Relaxed structures from a DFT study of an O vacancy near the interface of Al2O3 on Si(001)

They can include metastable forms and reference structures, such as a clean host or a free molecule. Learned potentials proposed many of the starting structures, and made any amorphous part.

A periodic cell (Al108H8O185Si208), relaxed in HSE06:
509
Lattice="10.8885 10.8885 0 -10.8885 10.8885 0 0.0498 0.3116 31.9149" pbc="T T T"
O 1.392 4.225 0.054
O 3.996 7.069 0.128
O -6.939 7.157 0.12
O 1.393 15.084 0.092
O -1.442 1.59 0.191
Si 0.162 5.269 0.48
Si 5.079 5.911 0.549
Si -5.827 6.003 0.497
Si -4.896 10.408 0.508
Si 5.992 10.427 0.506
Si -0.323 0.492 0.596
Si -2.531 13.449 0.565
Si 8.198 13.502 0.582
Si 0.202 16.15 0.553
Si 2.5 3.17 0.686
Si 2.995 8.223 0.727
Si -3.169 8.765 0.681
Si 7.704 8.76 0.68
Si -0.21 11.335 0.694
Si 2.531 14.057 0.721
Si -7.934 8.283 0.781
Si 1.319 6.934 1.785
Si -4.041 12.214 1.848
Si 1.329 17.832 1.837
Si 1.351 1.533 1.907
Si -1.408 4.178 1.857
Si -4.14 6.997 1.863
Si 6.764 6.971 1.86
Si -1.414 9.709 1.908
Si 9.489 9.695 1.868
Si 6.755 12.25 1.88
Si -1.363 15.046 1.902
Si 4.083 15.26 1.943
Si 4.063 4.318 1.964
Si -6.608 9.687 2.017
Si 4.273 9.66 1.986
Si 1.405 12.43 1.991
Si -5.406 13.721 3.15
Si -2.73 5.606 3.171
Si 0.009 8.306 3.18
Si 2.819 11.029 3.247
Si -8.104 11.06 3.214
Si 5.436 13.746 3.179
Si -2.723 16.478 3.182
Si -0.011 19.2 3.19
Si -0.042 2.87 3.286
Si 2.666 5.649 3.292
Si 8.176 11.041 3.317
Si -0.023 13.741 3.343
Si 2.685 16.543 3.311
Si -5.381 8.287 3.398
Si 5.508 8.273 3.381
Si -2.708 11.028 3.368
Si -4.07 4.221 4.546
Si -9.5 9.676 4.546
Si -4.07 15.099 4.548
Si 1.342 4.24 4.624
Si -1.369 6.965 4.566
Si 1.393 9.663 4.557
Si -6.779 12.429 4.588
Si 4.103 12.434 4.619
Si 1.359 15.137 4.649
Si -1.368 17.847 4.575
Si -1.356 1.511 4.662
Si -6.816 6.962 4.681
Si 4.066 6.954 4.662
Si -4.035 9.651 4.725
Si 6.862 9.656 4.691
Si -1.352 12.391 4.702
Si 5.46 5.564 5.946
Si 0.042 0.137 5.951
Si -2.723 2.897 5.974
Si 2.738 2.884 5.96
Si -5.423 5.567 5.956
Si -0.007 5.615 5.964
Si -8.17 8.346 5.985
Si -2.667 8.29 6.026
Si 2.724 8.333 5.986
Si 8.213 8.294 6.015
Si 0.05 11.01 5.971
Si -5.436 11.06 5.989
Si 5.468 11.057 5.983
Si -2.726 13.785 5.99
Si 2.73 13.765 5.988
Si -0.004 16.507 5.977
Si 1.388 1.503 7.323
Si -1.353 4.249 7.334
Si 4.105 4.23 7.321
Si -4.065 6.926 7.339
Si 6.819 6.927 7.329
Si 1.371 6.964 7.337
Si -6.799 9.691 7.344
Si -1.302 9.67 7.348
Si 4.095 9.689 7.336
Si 9.586 9.676 7.333
Si 1.382 12.386 7.343
Si 6.828 12.414 7.35
Si -1.352 15.139 7.342
Si 4.109 15.119 7.328
Si 1.373 17.861 7.342
Si -4.07 12.414 7.355
Si 0.016 2.868 8.681
Si -2.696 5.595 8.715
Si 2.758 5.597 8.68
Si -5.422 8.315 8.687
Si 0.039 8.328 8.715
Si 5.465 8.313 8.684
Si -8.154 11.039 8.708
Si -2.674 11.042 8.69
Si 2.74 11.032 8.71
Si 8.219 11.042 8.686
Si -5.434 13.781 8.699
Si 0.009 13.755 8.692
Si 5.46 13.778 8.699
Si -2.7 16.488 8.711
Si 2.759 16.488 8.683
Si 0.035 19.224 8.711
Si 1.389 4.233 10.026
Si -4.034 9.672 10.037
Si 6.856 9.671 10.032
Si -6.784 12.405 10.035
Si 4.108 12.402 10.035
Si 1.388 15.123 10.028
Si -1.338 17.877 10.047
Si -1.329 1.511 10.081
Si -4.055 4.233 10.064
Si -6.767 6.947 10.065
Si 4.12 6.946 10.061
Si -1.336 6.985 10.052
Si -9.507 9.683 10.09
Si 1.384 9.678 10.092
Si -1.336 12.398 10.088
Si -4.056 15.123 10.062
Si -2.721 2.865 11.436
Si 2.735 2.857 11.388
Si -5.364 5.619 11.439
Si 0.037 5.619 11.368
Si 5.525 5.619 11.436
Si -8.136 8.303 11.419
Si -2.685 8.328 11.441
Si 2.753 8.299 11.419
Si 8.2 8.327 11.438
Si -5.377 11.074 11.362
Si 5.514 11.069 11.361
Si 2.733 13.741 11.385
Si -2.724 13.755 11.437
Si 0.034 16.51 11.365
Si 0.02 0.148 11.473
Si 0.02 11.034 11.473
Si -1.356 4.297 12.7
Si -6.711 9.694 12.67
Si 4.179 9.688 12.668
Si -6.732 15.075 12.691
Si 4.151 15.072 12.687
Si -1.354 15.185 12.7
Si 1.398 1.525 12.81
Si 1.375 6.939 12.78
Si 9.514 9.688 12.845
Si -4.067 12.382 12.832
Si 1.397 12.41 12.811
Si 6.824 12.378 12.83
Si 1.373 17.829 12.778
Si -3.993 6.972 12.851
Si -1.371 9.689 12.851
Si -3.993 17.855 12.85
Si 2.823 5.529 14.007
Si 2.817 16.414 14.005
Si -0.054 2.95 14.053
Si -5.364 8.433 14.103
Si 5.521 8.424 14.102
Si -8.031 11.001 14.061
Si 2.856 10.992 14.059
Si -0.051 13.839 14.055
Si -2.613 5.58 14.223
Si -0.011 8.284 14.167
Si -5.438 13.767 14.168
Si 5.444 13.762 14.161
Si -2.612 16.464 14.223
Si -0.016 19.173 14.162
Si -2.741 11.05 14.271
Si 8.147 11.042 14.27
Si -6.737 6.974 15.253
Si 4.154 6.97 15.268
Si 1.44 4.198 15.351
Si -9.448 9.676 15.358
Si 1.448 9.668 15.369
Si 1.442 15.082 15.362
Si -1.392 1.66 15.513
Si 4.102 12.366 15.549
Si -1.389 12.551 15.517
Si -4.047 15.091 15.535
Si 6.83 15.095 15.52
Si -6.785 12.376 15.554
Si -1.29 6.95 15.683
Si -4.118 9.699 15.712
Si 6.772 9.683 15.706
Si -1.286 17.831 15.678
Si 0.47 0.614 16.4
Si 0.467 11.494 16.4
Si 2.158 2.298 16.557
Si -5.19 5.918 16.637
Si 5.702 5.907 16.65
Si 2.681 8.133 16.633
Si 2.16 13.174 16.56
Si 2.675 19.028 16.607
Si 0.523 5.81 16.751
Si 0.525 16.698 16.762
Si -2.911 8.119 17.029
Si -2.917 13.627 17.049
Si 7.95 13.621 17.023
Si -2.908 18.991 17.021
Si -5.282 11.341 17.09
Si 5.601 11.318 17.079
O 1.575 7.017 17.174
O 1.573 17.915 17.151
O -4.041 6.932 17.281
O -4.033 17.804 17.298
O -3.905 12.282 17.517
O 6.971 12.272 17.491
H 0.168 0.335 17.835
H 4.92 5.351 17.77
O -7.301 8.723 17.791
O 3.598 8.705 17.82
H 0.155 11.21 17.83
H 4.923 16.257 17.766
O 2.18 2.374 18.223
O 0.446 5.042 18.199
O 2.193 13.245 18.225
O 0.453 15.943 18.217
O -2.371 8.765 18.405
O 8.536 8.756 18.385
O -2.619 3.351 18.456
O -2.581 14.236 18.484
O -5.685 11.294 18.726
O 5.218 11.254 18.721
Al 1.085 3.644 19.248
Al 1.076 14.517 19.245
O -9.376 10.05 19.303
O 1.48 10.045 19.3
Al 1.63 11.75 19.288
Al -9.266 11.76 19.281
Al -7.162 8.284 19.447
Al -3.844 11.797 19.408
Al 7.044 11.775 19.381
Al 3.756 8.267 19.477
O 2.521 4.694 19.598
O -5.469 7.62 19.622
O 5.458 7.611 19.649
O -2.088 11.504 19.63
O 8.805 11.499 19.577
O 2.517 15.547 19.605
O 0.367 2.07 19.712
Al 1.174 6.075 19.716
O 0.362 12.944 19.69
O -2.978 5.629 19.822
O -5.446 15.62 19.84
O 5.43 15.571 19.821
Al 1.181 16.93 19.766
Al -2.234 9.65 19.944
Al 8.675 9.634 19.917
O -2.923 16.497 19.897
Al -4.639 6.156 20.026
O 2.259 7.491 20.017
O 2.259 18.368 20.009
Al -3.285 3.784 20.114
O -0.193 7.226 20.058
Al -4.579 17.052 20.075
O -0.17 18.095 20.12
Al -3.207 14.664 20.163
O -3.981 10.186 20.313
O 6.947 10.169 20.308
O -4.281 13.202 20.324
O 6.583 13.169 20.298
Al 0.863 8.793 20.371
Al -6.437 11.122 20.398
Al 4.479 11.108 20.412
Al 0.872 19.677 20.359
O 2.925 11.934 20.505
O -7.977 11.977 20.501
Al -1.062 1.614 20.607
Al 3.928 4.475 20.578
O 0.302 4.712 20.563
Al -1.774 6.655 20.64
Al 3.922 15.278 20.579
O 0.294 15.556 20.582
O -6.609 9.43 20.676
O 4.323 9.414 20.705
Al -1.021 12.482 20.652
Al -1.726 17.517 20.74
O -0.702 20.523 20.814
O -0.721 9.618 20.851
Al -4.876 8.743 20.957
Al 6.065 8.735 20.974
O -1.816 3.153 21.119
O -2.809 8.122 21.075
O -2.765 18.999 21.094
O -1.784 14.014 21.191
O 4.154 13.891 21.649
O -6.716 13.974 21.63
O -4.759 6.585 21.781
O 6.179 6.616 21.829
O 5.278 11.602 21.926
O -5.683 11.654 21.923
O 3.445 5.538 22.024
Al -8.013 12.84 22.043
O 6.937 14.94 22.011
O 3.434 16.342 22.002
O -0.315 0.932 22.053
Al -0.445 4.522 22.116
O 1.403 9.203 22.133
O -0.217 11.814 22.052
Al 2.829 12.754 22.078
Al -5.008 13.406 22.064
Al 5.877 13.372 22.065
O -3.919 14.95 22.082
O 1.386 20.098 22.116
O -1.802 5.731 22.176
Al -0.417 15.282 22.157
O 1.569 3.166 22.339
O -1.752 16.585 22.278
O 1.552 13.962 22.408
Al -0.244 20.913 22.533
Al -0.208 10.045 22.551
O 6.33 9.148 22.737
O -4.728 9.155 22.715
Al 4.709 6.491 22.771
Al 4.685 17.293 22.751
Al -2.539 3.142 22.895
Al -2.623 8.446 22.862
Al 8.243 8.475 22.898
Al -4.244 10.935 22.918
Al 6.74 10.941 22.895
O -3.527 12.557 22.911
O 7.433 12.558 22.861
Al 2.197 4.691 22.971
Al -3.648 5.584 23.046
Al -2.542 13.994 23.007
Al 2.213 15.488 22.99
O 0.764 16.457 23.044
O 0.734 5.639 23.059
Al -3.613 16.481 23.132
O 4.065 8.014 23.247
O -0.859 8.32 23.232
O -0.857 19.188 23.204
O -6.891 7.88 23.267
O -2.578 10.196 23.267
O 8.47 10.257 23.28
O 2.223 11.706 23.346
O -8.775 11.91 23.331
Al 0.473 1.903 23.355
O -0.783 3.215 23.385
Al 2.498 8.812 23.413
Al 2.441 19.551 23.364
O -0.795 14.029 23.473
Al 0.454 12.654 23.572
O -3.229 7.173 23.913
Al 0.021 17.821 23.924
Al 0.084 7.03 23.987
O -5.628 13.601 23.981
O 5.399 13.602 23.981
O 5.536 16.428 23.991
O -5.369 16.467 24.008
O -3.158 18.086 24.013
O -2.876 4.376 24.215
Al -5.911 9.161 24.229
Al 5.062 9.196 24.304
O -0.189 10.844 24.255
O -2.91 15.242 24.332
O -0.001 21.721 24.3
O 2.991 4.149 24.437
O 3.047 15.014 24.436
O -7.674 9.783 24.521
O -5.183 10.819 24.498
O 5.844 10.825 24.491
O 1.552 7.855 24.574
O 1.472 18.678 24.561
Al -6.114 15.096 24.704
Al 4.805 15.057 24.712
O 3.293 9.741 24.77
Al -1.81 10.528 24.853
Al 9.204 10.664 24.87
Al -8.793 11.154 24.966
Al 2.295 11.358 25.123
Al -5.903 12.277 25.077
Al 5.272 12.316 25.155
O 1.19 12.934 25.306
O 0.844 2.251 25.405
O -0.582 6.186 25.386
O -0.554 16.971 25.356
Al -1.96 5.052 25.508
Al -3.528 7.663 25.584
O -7.589 12.398 25.588
Al -1.969 15.932 25.61
Al 7.478 7.756 25.696
O -5.196 8.286 25.652
O 5.778 8.297 25.663
O 3.615 12.443 25.695
O -2.463 9.106 25.761
O 8.485 9.336 25.8
Al 2.371 3.153 25.851
Al 2.48 14.04 25.904
O 8.933 12.082 26.026
O -2.307 11.695 26.05
Al 2.108 8.457 26.19
Al 1.94 19.169 26.219
O -3.142 6.078 26.341
O -9.371 10.087 26.417
O 1.503 10.224 26.425
O -3.067 17.031 26.447
Al -0.616 2.355 26.468
O 4.521 15.094 26.48
O -6.356 15.216 26.474
O -1.009 4.046 26.596
O 1.887 4.869 26.646
O -5.088 12.819 26.562
O 6.075 12.866 26.627
O 1.98 15.757 26.691
O 3.414 18.301 26.737
O 3.558 7.427 26.753
O -0.993 15.054 26.812
Al 0.36 16.527 26.92
Al 0.261 5.767 26.986
Al 3.457 5.7 27.073
Al -3.549 12.202 27.107
O 0.957 7.507 27.206
Al 3.649 16.578 27.229
O 0.743 18.329 27.213
Al -5.792 8.05 27.39
Al 5.239 8.087 27.42
Al -2.678 9.583 27.485
Al 7.624 12.549 27.454
Al 8.268 9.661 27.555
O 7.299 8.229 27.702
Al 0.436 10.821 27.726
O -8.029 13.711 27.677
Al -6.111 13.736 27.711
O 2.777 13.672 27.723
Al 4.874 13.69 27.722
O -3.616 8.119 27.832
Al -10.334 10.69 27.765
O -0.924 9.643 27.912
O -0.058 1.475 27.964
O -5.56 6.372 28.02
Al -1.245 13.777 27.96
O -0.888 20.56 28.001
Al -3.027 6.474 28.053
O -3.806 10.812 28.158
O 7.242 10.938 28.182
O -2.965 13.465 28.153
Al -3.245 17.415 28.192
O 5.689 6.505 28.26
O -1.232 6.705 28.253
O -0.289 12.335 28.322
O -6.166 9.381 28.375
O 4.837 9.442 28.359
Al -0.156 8.076 28.457
Al -0.221 18.932 28.567
Al 1.962 4.148 28.709
O 0.496 5.04 28.657
O 0.512 16.062 28.692
O -1.483 17.773 28.66
O 3.357 5.249 28.832
O -6.408 12.202 28.806
O 4.481 12.203 28.791
Al 1.935 15.02 28.764
O 1.806 10.896 28.942
Al -8.132 12.395 28.937
O 5.789 14.606 28.937
O -9.025 10.896 28.98
Al 2.742 12.382 28.955
O -5.264 14.642 28.981
O 3.382 15.993 28.952
Al -5.403 10.701 29.127
Al 5.573 10.783 29.109
O -2.864 5.176 29.196
O -2.912 16.03 29.262
Al 5.033 5.378 29.436
Al 7.661 14.31 29.441
Al 5.115 16.157 29.423
Al -3.575 14.451 29.534
Al -1.041 5.158 29.585
O -1.015 14.326 29.649
Al -1.069 16.22 29.629
Al -0.065 2.071 29.747
O 1.63 2.676 29.738
O -1.211 3.352 29.763
O 1.644 13.54 29.85
O 0.509 8.575 29.908
O 0.624 19.493 29.897
Al -0.021 12.928 30.154
Al 1.372 9.925 30.393
Al -9.568 10.015 30.456
O -5.15 10.863 30.838
O 5.789 10.892 30.83
O 0.201 0.549 30.876
O -5.323 5.744 30.988
O 0.38 11.308 31.046
O -5.355 16.462 31.048
O -0.604 5.957 31.067
H -2.696 8.693 31.216
H 8.152 8.687 31.206
O -3.36 14.02 31.169
O 7.423 14.147 31.175
O -0.614 16.84 31.177
O 2.593 9.579 31.502
H -7.553 13.754 31.492
H 3.363 13.719 31.551
O -8.446 9.726 31.679
O -1.109 12.873 31.9
